Relaxed structures from a DFT study of Y on Mo's site in free-standing monolayer 2H-MoSe2

They can include metastable forms and reference structures, such as a clean host or a free molecule. Learned potentials proposed many of the starting structures, and made any amorphous part.

A slab (Mo35Se72Y, charge -2, net moment 1 μB), relaxed in HSE06:
108
Lattice="19.6876 0 0 -9.8438 17.05 0 0 0 19" pbc="T T F"
Se 6.568 1.893 7.848
Se 9.846 1.893 7.846
Se 13.128 1.892 7.847
Se -0.001 2.109 7.787
Se 4.923 4.742 7.848
Se 8.204 4.736 7.845
Se 11.487 4.735 7.846
Se 14.769 4.735 7.847
Se -1.653 4.829 7.831
Se 1.659 4.805 7.841
Se -3.284 7.603 7.84
Se 0.003 7.612 7.839
Se 3.283 7.6 7.837
Se 6.562 7.578 7.846
Se 9.844 7.576 7.845
Se 13.127 7.577 7.846
Se -4.906 10.411 7.838
Se -1.636 10.425 7.839
Se 1.633 10.423 7.839
Se 4.903 10.407 7.837
Se 8.199 10.416 7.848
Se 11.489 10.416 7.848
Se -6.517 13.218 7.842
Se -3.26 13.248 7.839
Se 3.253 13.241 7.839
Se 6.512 13.211 7.84
Se -0.002 13.254 7.839
Se -8.022 15.998 7.755
Se 8.017 15.997 7.786
Se -4.861 16.084 7.842
Se -1.625 16.093 7.838
Se 1.618 16.092 7.84
Se 4.836 16.067 7.831
Se 3.278 1.888 7.869
Se 16.441 1.875 7.891
Se 9.847 13.267 7.868
Mo 4.928 2.845 9.496
Mo 8.209 2.843 9.494
Mo 11.486 2.839 9.494
Mo 14.767 2.841 9.496
Mo 1.677 2.942 9.499
Mo -1.633 2.989 9.5
Mo -3.293 5.726 9.496
Mo -0.001 5.742 9.497
Mo 3.293 5.73 9.495
Mo 6.566 5.685 9.494
Mo 9.845 5.682 9.493
Mo 13.128 5.683 9.494
Mo -4.918 8.531 9.494
Mo -1.639 8.545 9.494
Mo 1.642 8.544 9.494
Mo 4.915 8.529 9.494
Mo 8.203 8.521 9.493
Mo 11.486 8.519 9.493
Mo -6.531 11.337 9.495
Mo 6.528 11.333 9.495
Mo -3.267 11.359 9.494
Mo -0.001 11.367 9.494
Mo 3.265 11.356 9.494
Mo 9.844 11.359 9.495
Mo -8.136 14.134 9.498
Mo 8.135 14.126 9.498
Mo -4.881 14.185 9.496
Mo -1.627 14.2 9.494
Mo 1.624 14.197 9.494
Mo 4.871 14.18 9.496
Y -9.807 17.03 9.502
Mo -6.464 17.028 9.498
Mo -3.24 17.037 9.495
Mo -0.003 17.044 9.494
Mo 3.239 17.039 9.496
Mo 6.439 16.969 9.499
Se 3.28 1.889 11.127
Se 6.569 1.893 11.141
Se 9.845 1.894 11.142
Se 13.126 1.892 11.143
Se 16.439 1.876 11.106
Se 4.924 4.743 11.141
Se 8.205 4.737 11.142
Se 11.486 4.735 11.141
Se 14.768 4.736 11.143
Se -3.284 7.604 11.149
Se 6.562 7.578 11.141
Se 9.844 7.576 11.142
Se 13.126 7.577 11.142
Se -1.635 10.425 11.149
Se 1.633 10.424 11.149
Se 8.198 10.414 11.141
Se 11.489 10.414 11.141
Se -3.258 13.247 11.15
Se -0.002 13.253 11.149
Se 9.847 13.265 11.126
Se 1.616 16.092 11.149
Se -0.001 2.111 11.214
Se -1.654 4.832 11.164
Se 1.66 4.807 11.153
Se 0.003 7.614 11.151
Se 3.283 7.602 11.152
Se -4.905 10.41 11.151
Se 4.902 10.406 11.151
Se -6.515 13.216 11.151
Se 3.251 13.24 11.151
Se 6.51 13.208 11.152
Se -8.02 15.997 11.245
Se 8.015 15.995 11.212
Se -4.859 16.084 11.151
Se -1.624 16.092 11.151
Se 4.833 16.066 11.164

A slab (Mo35Se72Y, charge -1, net moment 2 μB), relaxed in HSE06:
108
Lattice="19.6876 0 0 -9.8438 17.05 0 0 0 19" pbc="T T F"
Se 6.566 1.894 7.85
Se 9.844 1.895 7.85
Se 0.001 2.132 7.788
Se -1.657 4.837 7.828
Se 1.659 4.838 7.828
Se -3.287 7.605 7.845
Se 0 7.62 7.844
Se 3.288 7.605 7.845
Se 9.844 7.572 7.849
Se -4.906 10.408 7.842
Se -1.635 10.426 7.844
Se 1.636 10.426 7.844
Se 4.907 10.408 7.842
Se -6.52 13.211 7.849
Se -3.256 13.242 7.844
Se 3.256 13.242 7.844
Se 6.521 13.211 7.85
Se 0 13.254 7.844
Se -8.011 15.998 7.78
Se 8.012 15.998 7.78
Se -4.833 16.068 7.832
Se -1.619 16.093 7.845
Se 1.62 16.093 7.845
Se 4.833 16.068 7.833
Se 3.257 1.877 7.89
Se 13.123 1.894 7.85
Se 16.431 1.877 7.89
Se 4.923 4.737 7.851
Se 8.204 4.735 7.851
Se 11.485 4.735 7.851
Se 14.765 4.737 7.851
Se 6.564 7.575 7.85
Se 13.125 7.575 7.85
Se 8.199 10.407 7.852
Se 11.489 10.407 7.853
Se 9.844 13.248 7.86
Mo 4.928 2.842 9.5
Mo 8.205 2.84 9.5
Mo 11.483 2.84 9.5
Mo 14.761 2.842 9.5
Mo -1.652 3.004 9.5
Mo 1.652 3.005 9.5
Mo -3.294 5.727 9.5
Mo 0.001 5.746 9.5
Mo 3.295 5.726 9.5
Mo 6.562 5.682 9.5
Mo 9.844 5.68 9.5
Mo 13.126 5.683 9.5
Mo -4.92 8.53 9.5
Mo -1.642 8.546 9.5
Mo 1.643 8.546 9.5
Mo 4.922 8.53 9.5
Mo 8.204 8.514 9.5
Mo 11.485 8.514 9.5
Mo -6.532 11.331 9.5
Mo 6.533 11.331 9.5
Mo -3.269 11.356 9.5
Mo 0 11.368 9.5
Mo 3.27 11.356 9.5
Mo 9.844 11.352 9.5
Mo 8.158 14.126 9.5
Mo 11.53 14.125 9.5
Mo -4.875 14.185 9.5
Mo -1.626 14.198 9.5
Mo 1.627 14.198 9.5
Mo 4.875 14.184 9.5
Mo -6.437 16.969 9.5
Mo -3.24 17.041 9.5
Mo 0 17.047 9.5
Mo 3.241 17.041 9.5
Mo 6.439 16.969 9.5
Y 9.845 17.041 9.5
Se 3.257 1.877 11.109
Se 6.566 1.894 11.15
Se 9.844 1.895 11.15
Se 13.123 1.894 11.15
Se 16.431 1.877 11.11
Se 4.923 4.737 11.149
Se 8.204 4.735 11.149
Se 11.485 4.735 11.149
Se 14.765 4.737 11.149
Se 6.564 7.575 11.149
Se 13.125 7.575 11.149
Se 8.199 10.407 11.148
Se 11.49 10.407 11.147
Se 9.844 13.249 11.14
Se 0.001 2.132 11.212
Se -1.657 4.837 11.172
Se 1.659 4.838 11.172
Se -3.287 7.605 11.155
Se 0 7.62 11.156
Se 3.288 7.605 11.155
Se 9.844 7.571 11.151
Se -4.906 10.408 11.158
Se -1.635 10.426 11.156
Se 1.636 10.426 11.156
Se 4.907 10.408 11.158
Se -6.52 13.211 11.151
Se -3.256 13.242 11.156
Se 3.256 13.242 11.156
Se 6.521 13.211 11.151
Se 0 13.254 11.156
Se -8.011 15.998 11.22
Se 8.012 15.998 11.22
Se -4.833 16.068 11.168
Se -1.619 16.093 11.155
Se 1.619 16.093 11.155
Se 4.833 16.068 11.167

A slab (Mo35Se72Y, charge +2, net moment 1 μB), relaxed in rev-vdW-DF2:
108
Lattice="19.8217 0 0 -9.9108 17.1661 0 0 0 19" pbc="T T F"
Se 3.301 1.906 7.841
Se 6.619 1.914 7.822
Se 9.91 1.915 7.816
Se 13.209 1.915 7.823
Se -0.003 2.146 7.79
Se 4.967 4.775 7.822
Se 8.264 4.771 7.821
Se 11.559 4.77 7.823
Se 14.857 4.772 7.822
Se -1.676 4.875 7.804
Se 1.679 4.864 7.813
Se 6.613 7.625 7.816
Se 9.91 7.626 7.823
Se 13.209 7.627 7.816
Se -3.312 7.653 7.818
Se 0.001 7.668 7.817
Se 3.313 7.654 7.816
Se -4.939 10.471 7.818
Se -1.644 10.495 7.814
Se 1.645 10.493 7.815
Se 4.939 10.468 7.817
Se 8.263 10.482 7.823
Se 11.561 10.48 7.822
Se -6.526 13.277 7.803
Se -3.269 13.333 7.817
Se -0.001 13.345 7.815
Se 3.268 13.331 7.819
Se 6.523 13.272 7.8
Se -8.054 16.09 7.79
Se 8.042 16.086 7.796
Se -4.859 16.188 7.813
Se -1.626 16.209 7.815
Se 1.625 16.209 7.817
Se 4.845 16.179 7.801
Se 16.54 1.891 7.851
Se 9.908 13.379 7.851
Y 0.004 0.002 9.503
Mo 6.655 0.001 9.498
Mo 9.911 0.01 9.498
Mo 13.172 0.001 9.498
Mo 4.965 2.867 9.498
Mo 8.266 2.864 9.498
Mo 11.557 2.859 9.498
Mo 14.87 2.863 9.498
Mo -1.669 3.021 9.499
Mo 1.686 2.991 9.499
Mo 6.614 5.726 9.498
Mo 9.911 5.722 9.498
Mo 13.211 5.728 9.498
Mo -0.002 5.776 9.498
Mo 3.328 5.763 9.498
Mo 16.496 5.755 9.498
Mo -1.655 8.603 9.498
Mo 1.657 8.6 9.498
Mo 4.964 8.578 9.498
Mo 8.255 8.58 9.498
Mo 11.566 8.578 9.498
Mo 14.858 8.578 9.498
Mo -6.589 11.409 9.498
Mo -3.288 11.432 9.498
Mo 0.001 11.445 9.498
Mo 3.289 11.429 9.498
Mo 6.587 11.407 9.498
Mo 9.914 11.446 9.498
Mo -8.129 14.21 9.499
Mo 8.124 14.198 9.499
Mo -4.909 14.276 9.498
Mo -1.634 14.301 9.498
Mo 1.632 14.3 9.498
Mo 4.911 14.28 9.498
Mo -6.477 17.13 9.499
Mo 6.448 17.103 9.499
Se 16.539 1.891 11.146
Se 9.908 13.378 11.147
Se 3.302 1.906 11.157
Se 6.619 1.914 11.175
Se 9.91 1.915 11.18
Se 13.209 1.915 11.173
Se -0.003 2.149 11.21
Se 4.967 4.776 11.175
Se 8.264 4.771 11.175
Se 11.559 4.77 11.173
Se 14.857 4.773 11.175
Se -1.676 4.876 11.193
Se 1.679 4.865 11.184
Se 6.613 7.625 11.18
Se 9.91 7.626 11.173
Se 13.21 7.626 11.181
Se -3.312 7.653 11.178
Se 0.001 7.669 11.179
Se 3.313 7.654 11.181
Se -4.939 10.471 11.178
Se -1.644 10.495 11.182
Se 1.645 10.493 11.181
Se 4.939 10.468 11.179
Se 8.263 10.482 11.173
Se 11.561 10.48 11.174
Se -6.526 13.276 11.194
Se -3.269 13.333 11.179
Se -0.001 13.345 11.181
Se 3.268 13.331 11.177
Se 6.522 13.272 11.196
Se -8.051 16.088 11.21
Se 8.039 16.085 11.204
Se -4.858 16.188 11.184
Se -1.625 16.209 11.18
Se 1.624 16.209 11.179
Se 4.844 16.179 11.196

A slab (Mo35Se72Y, charge +1, net moment 2 μB), relaxed in rev-vdW-DF2:
108
Lattice="19.8217 0 0 -9.9108 17.1661 0 0 0 19" pbc="T T F"
Se 3.291 1.898 7.85
Se 6.616 1.913 7.823
Se 9.912 1.913 7.818
Se 13.208 1.913 7.823
Se 0.002 2.148 7.794
Se 4.965 4.772 7.822
Se 8.263 4.77 7.822
Se 11.56 4.77 7.822
Se 14.858 4.771 7.822
Se -1.677 4.872 7.808
Se 1.679 4.871 7.808
Se 6.613 7.626 7.819
Se 9.912 7.625 7.822
Se 13.21 7.626 7.818
Se -3.312 7.654 7.816
Se 0.001 7.668 7.817
Se 3.313 7.654 7.816
Se -4.938 10.47 7.816
Se -1.645 10.494 7.815
Se 1.646 10.494 7.815
Se 4.939 10.47 7.816
Se 8.261 10.48 7.822
Se 11.562 10.48 7.823
Se -6.531 13.278 7.809
Se -3.27 13.332 7.818
Se 0.001 13.344 7.815
Se 3.271 13.331 7.817
Se 6.532 13.277 7.809
Se 9.912 13.367 7.85
Se -8.049 16.092 7.79
Se 8.051 16.091 7.795
Se -4.853 16.184 7.808
Se -1.625 16.207 7.816
Se 1.627 16.207 7.816
Se 4.854 16.183 7.809
Se 16.535 1.897 7.851
Mo 6.654 -0.001 9.497
Mo 9.911 0.006 9.496
Mo 13.169 -0.001 9.497
Mo 4.961 2.863 9.497
Mo 8.266 2.862 9.496
Mo 11.558 2.862 9.496
Mo 14.864 2.862 9.497
Mo -1.673 3.01 9.498
Mo 1.677 3.009 9.498
Mo 6.612 5.725 9.496
Mo 9.912 5.722 9.496
Mo 13.211 5.725 9.496
Mo -3.325 5.762 9.497
Mo 0.001 5.778 9.497
Mo 3.327 5.763 9.497
Mo -1.655 8.601 9.496
Mo 1.656 8.601 9.496
Mo 4.961 8.58 9.496
Mo 8.259 8.577 9.496
Mo 11.565 8.577 9.496
Mo 14.861 8.58 9.496
Mo -6.583 11.404 9.497
Mo -3.289 11.431 9.496
Mo 0.001 11.444 9.496
Mo 3.29 11.431 9.496
Mo 6.584 11.404 9.497
Mo 9.911 11.438 9.498
Mo -8.143 14.211 9.499
Mo 8.144 14.21 9.499
Mo -4.908 14.277 9.497
Mo -1.633 14.299 9.496
Mo 1.635 14.299 9.496
Mo 4.908 14.276 9.497
Mo -6.467 17.112 9.499
Mo 6.468 17.11 9.499
Y -9.906 17.163 9.503
Se 3.292 1.899 11.147
Se 16.534 1.898 11.146
Se 9.912 13.366 11.147
Se 6.617 1.913 11.171
Se 9.912 1.913 11.175
Se 13.207 1.913 11.171
Se 0.002 2.152 11.205
Se 4.966 4.773 11.171
Se 8.264 4.77 11.171
Se 11.56 4.77 11.171
Se 14.858 4.772 11.171
Se -1.677 4.874 11.187
Se 1.679 4.873 11.187
Se 6.613 7.626 11.174
Se 9.912 7.625 11.171
Se 13.21 7.626 11.175
Se -3.312 7.654 11.177
Se 0.001 7.669 11.176
Se 3.313 7.655 11.177
Se -4.937 10.47 11.177
Se -1.645 10.494 11.178
Se 1.646 10.494 11.177
Se 4.938 10.469 11.177
Se 8.26 10.479 11.172
Se 11.563 10.479 11.171
Se -6.53 13.276 11.187
Se -3.269 13.331 11.176
Se 0.001 13.343 11.178
Se 3.27 13.331 11.176
Se 6.531 13.275 11.187
Se -8.046 16.09 11.21
Se 8.049 16.089 11.206
Se -4.851 16.183 11.187
Se -1.625 16.207 11.177
Se 1.626 16.207 11.177
Se 4.852 16.182 11.187

A slab (Mo35Se72Y, net moment 1 μB), relaxed in rev-vdW-DF2:
108
Lattice="19.8217 0 0 -9.9108 17.1661 0 0 0 19" pbc="T T F"
Se 6.612 1.911 7.825
Se 9.911 1.911 7.821
Se 13.206 1.911 7.824
Se 16.526 1.903 7.847
Se 0.001 2.13 7.781
Se 4.96 4.772 7.824
Se 8.26 4.769 7.824
Se 11.559 4.771 7.823
Se 14.859 4.773 7.824
Se -1.674 4.856 7.815
Se 1.673 4.86 7.809
Se 6.61 7.628 7.822
Se 9.91 7.627 7.823
Se 13.211 7.628 7.821
Se -3.31 7.652 7.816
Se 0 7.664 7.817
Se 3.309 7.652 7.818
Se -4.938 10.472 7.817
Se -1.645 10.493 7.816
Se 1.646 10.494 7.816
Se 4.938 10.474 7.817
Se 8.258 10.484 7.823
Se 11.562 10.485 7.825
Se -6.534 13.284 7.808
Se -3.271 13.333 7.819
Se 0.001 13.344 7.816
Se 3.273 13.334 7.817
Se 6.538 13.287 7.81
Se -8.051 16.093 7.776
Se 8.067 16.101 7.782
Se -4.86 16.183 7.807
Se -1.627 16.206 7.817
Se 1.629 16.206 7.816
Se 4.868 16.189 7.815
Se 3.287 1.894 7.856
Se 9.914 13.371 7.855
Mo 9.912 0.002 9.496
Mo 4.958 2.866 9.498
Mo 8.263 2.862 9.497
Mo 11.558 2.864 9.496
Mo 14.859 2.865 9.498
Mo -1.677 2.985 9.499
Mo 1.664 2.999 9.499
Mo 6.609 5.724 9.497
Mo 9.91 5.723 9.496
Mo 13.21 5.725 9.496
Mo -3.324 5.763 9.497
Mo 0.002 5.776 9.498
Mo 3.321 5.761 9.497
Mo -1.654 8.599 9.496
Mo 1.653 8.6 9.496
Mo 4.956 8.583 9.496
Mo 8.258 8.58 9.496
Mo 11.564 8.579 9.496
Mo 14.865 8.582 9.496
Mo -6.58 11.409 9.497
Mo -3.289 11.432 9.496
Mo 0 11.444 9.496
Mo 3.29 11.434 9.496
Mo 6.583 11.409 9.497
Mo 9.908 11.439 9.498
Mo -8.142 14.212 9.499
Mo 8.146 14.227 9.499
Mo -4.908 14.279 9.497
Mo -1.634 14.298 9.496
Mo 1.637 14.299 9.496
Mo 4.909 14.277 9.497
Mo -6.467 17.109 9.499
Mo 6.488 17.125 9.499
Y -9.896 17.158 9.502
Mo -3.26 17.16 9.497
Mo 3.258 17.163 9.497
Se 3.289 1.894 11.142
Se 16.525 1.904 11.15
Se 9.914 13.37 11.142
Se 6.613 1.911 11.169
Se 9.911 1.911 11.172
Se 13.205 1.911 11.17
Se 0 2.132 11.218
Se 4.961 4.773 11.171
Se 8.261 4.77 11.169
Se 11.559 4.771 11.17
Se 14.858 4.774 11.17
Se -1.675 4.858 11.181
Se 1.674 4.862 11.187
Se 6.61 7.628 11.171
Se 9.911 7.627 11.169
Se 13.211 7.628 11.171
Se -3.31 7.653 11.176
Se 0 7.666 11.176
Se 3.309 7.653 11.176
Se -4.937 10.472 11.176
Se -1.644 10.493 11.176
Se 1.646 10.494 11.176
Se 4.938 10.474 11.176
Se 8.258 10.483 11.171
Se 11.562 10.484 11.168
Se -6.532 13.283 11.188
Se -3.27 13.332 11.174
Se 0.001 13.344 11.176
Se 3.272 13.334 11.176
Se 6.537 13.285 11.185
Se -8.049 16.091 11.224
Se 8.065 16.1 11.219
Se -4.858 16.182 11.189
Se -1.626 16.206 11.176
Se 1.629 16.206 11.176
Se 4.866 16.188 11.18

A slab (Mo35Se72Y, charge -1, net moment 2 μB), relaxed in rev-vdW-DF2:
108
Lattice="19.8217 0 0 -9.9108 17.1661 0 0 0 19" pbc="T T F"
Se 6.609 1.907 7.827
Se 9.911 1.908 7.827
Se 13.212 1.906 7.827
Se 0.002 2.139 7.766
Se 4.956 4.769 7.829
Se 8.259 4.768 7.829
Se 11.563 4.768 7.829
Se 14.866 4.769 7.83
Se -1.669 4.862 7.808
Se 1.669 4.864 7.807
Se 6.608 7.628 7.827
Se 9.911 7.625 7.827
Se 13.214 7.628 7.827
Se -3.309 7.655 7.821
Se 0 7.668 7.822
Se 3.309 7.655 7.821
Se -4.939 10.479 7.819
Se -1.646 10.497 7.821
Se 1.646 10.497 7.821
Se 4.939 10.479 7.819
Se 8.255 10.481 7.829
Se 11.566 10.482 7.83
Se -6.561 13.302 7.826
Se -3.278 13.334 7.821
Se 0 13.344 7.821
Se 3.278 13.334 7.821
Se 6.561 13.301 7.827
Se 9.911 13.346 7.838
Se -8.08 16.112 7.766
Se 8.082 16.112 7.768
Se -4.873 16.183 7.811
Se -1.632 16.203 7.822
Se 1.632 16.203 7.822
Se 4.874 16.185 7.814
Se 3.278 1.895 7.863
Se 16.542 1.896 7.861
Y 0.002 0.012 9.501
Mo 4.959 2.859 9.5
Mo 8.26 2.859 9.5
Mo 11.561 2.86 9.5
Mo 14.862 2.858 9.499
Mo -1.669 3.008 9.5
Mo 1.666 3.013 9.5
Mo 6.607 5.723 9.5
Mo 9.911 5.72 9.5
Mo 13.215 5.723 9.5
Mo -3.315 5.764 9.5
Mo 0.001 5.778 9.5
Mo 3.315 5.764 9.5
Mo -4.954 8.587 9.5
Mo -1.654 8.603 9.5
Mo 1.654 8.604 9.5
Mo 4.954 8.587 9.5
Mo 8.259 8.576 9.5
Mo 11.563 8.576 9.5
Mo -6.578 11.41 9.5
Mo -3.292 11.435 9.5
Mo 0 11.445 9.5
Mo 3.292 11.436 9.5
Mo 6.579 11.409 9.5
Mo 9.91 11.434 9.5
Mo -8.206 14.229 9.5
Mo 8.206 14.232 9.5
Mo -4.909 14.283 9.5
Mo -1.638 14.295 9.5
Mo 1.638 14.295 9.5
Mo 4.909 14.282 9.5
Mo -6.495 17.095 9.5
Mo 6.501 17.098 9.5
Mo -3.265 17.159 9.5
Mo 0 17.163 9.5
Mo 3.264 17.159 9.5
Se 3.278 1.895 11.136
Se 16.542 1.896 11.138
Se 6.609 1.907 11.172
Se 9.911 1.908 11.172
Se 13.212 1.907 11.173
Se 0.002 2.139 11.233
Se 4.956 4.769 11.17
Se 8.259 4.768 11.17
Se 11.563 4.768 11.171
Se 14.866 4.768 11.169
Se -1.669 4.862 11.191
Se 1.669 4.865 11.193
Se 6.608 7.628 11.172
Se 9.911 7.625 11.172
Se 13.214 7.628 11.172
Se -3.309 7.655 11.178
Se 0 7.668 11.177
Se 3.309 7.655 11.178
Se -4.939 10.479 11.18
Se -1.646 10.497 11.178
Se 1.646 10.497 11.179
Se 4.939 10.479 11.181
Se 8.255 10.481 11.171
Se 11.566 10.482 11.17
Se -6.561 13.302 11.174
Se -3.278 13.334 11.179
Se 0 13.345 11.179
Se 3.278 13.335 11.179
Se 6.561 13.301 11.173
Se 9.911 13.345 11.162
Se -8.079 16.112 11.234
Se 8.081 16.112 11.233
Se -4.872 16.184 11.188
Se -1.632 16.203 11.177
Se 1.632 16.203 11.177
Se 4.874 16.185 11.186

A slab (Mo35Se72Y, charge -2, net moment 1 μB), relaxed in rev-vdW-DF2:
108
Lattice="19.8217 0 0 -9.9108 17.1661 0 0 0 19" pbc="T T F"
Se 6.609 1.905 7.83
Se 9.911 1.906 7.829
Se 13.213 1.905 7.83
Se 0 2.118 7.768
Se -1.668 4.846 7.819
Se 1.669 4.846 7.819
Se 4.955 4.77 7.83
Se 8.259 4.768 7.829
Se 11.564 4.768 7.829
Se 14.868 4.77 7.83
Se 6.606 7.63 7.829
Se 9.911 7.629 7.829
Se 13.216 7.63 7.829
Se -3.304 7.652 7.82
Se 0 7.663 7.821
Se 3.305 7.653 7.82
Se -4.935 10.478 7.82
Se -1.644 10.494 7.821
Se 1.645 10.494 7.821
Se 4.936 10.478 7.82
Se 8.257 10.49 7.83
Se 11.566 10.49 7.83
Se -6.548 13.298 7.819
Se -3.274 13.334 7.821
Se 0 13.343 7.821
Se 3.275 13.334 7.821
Se 6.548 13.298 7.819
Se -8.076 16.106 7.767
Se 8.077 16.107 7.768
Se -4.879 16.187 7.819
Se -1.631 16.201 7.82
Se 1.632 16.201 7.82
Se 4.88 16.187 7.819
Se 3.288 1.897 7.855
Se 16.535 1.897 7.855
Se 9.911 13.37 7.854
Y 0.001 -0.001 9.5
Mo 4.957 2.861 9.5
Mo 8.261 2.86 9.499
Mo 11.561 2.86 9.499
Mo 14.866 2.861 9.5
Mo -1.667 2.975 9.5
Mo 1.667 2.975 9.5
Mo 6.608 5.724 9.499
Mo 9.911 5.722 9.499
Mo 13.215 5.724 9.499
Mo -3.314 5.767 9.499
Mo 0 5.778 9.499
Mo 3.315 5.767 9.499
Mo -4.948 8.587 9.499
Mo -1.651 8.602 9.499
Mo 1.652 8.602 9.499
Mo 4.949 8.587 9.499
Mo 8.258 8.582 9.499
Mo 11.565 8.581 9.499
Mo -6.573 11.411 9.499
Mo -3.287 11.435 9.499
Mo 0 11.444 9.499
Mo 3.288 11.435 9.499
Mo 6.574 11.411 9.5
Mo 9.911 11.442 9.5
Mo -8.168 14.235 9.5
Mo 8.169 14.235 9.5
Mo -4.906 14.277 9.5
Mo -1.635 14.295 9.499
Mo 1.636 14.295 9.499
Mo 4.907 14.277 9.5
Mo -6.501 17.122 9.5
Mo 6.501 17.122 9.5
Mo -3.258 17.153 9.499
Mo 0 17.158 9.499
Mo 3.259 17.153 9.499
Se 3.288 1.898 11.145
Se 16.535 1.897 11.145
Se 9.911 13.37 11.145
Se 6.609 1.905 11.169
Se 9.911 1.906 11.17
Se 13.213 1.905 11.169
Se 0 2.119 11.232
Se -1.668 4.847 11.181
Se 1.669 4.847 11.18
Se 4.955 4.771 11.169
Se 8.259 4.768 11.169
Se 11.563 4.768 11.169
Se 14.868 4.771 11.169
Se 6.606 7.63 11.17
Se 9.911 7.629 11.169
Se 13.216 7.63 11.17
Se -3.304 7.653 11.179
Se 0 7.663 11.178
Se 3.305 7.653 11.179
Se -4.935 10.478 11.179
Se -1.644 10.494 11.178
Se 1.645 10.494 11.178
Se 4.936 10.478 11.179
Se 8.257 10.49 11.169
Se 11.566 10.489 11.169
Se -6.548 13.298 11.18
Se -3.274 13.334 11.178
Se 0 13.343 11.178
Se 3.275 13.334 11.178
Se 6.548 13.298 11.18
Se -8.075 16.106 11.233
Se 8.076 16.106 11.233
Se -4.879 16.187 11.18
Se -1.631 16.201 11.179
Se 1.632 16.201 11.179
Se 4.88 16.187 11.18
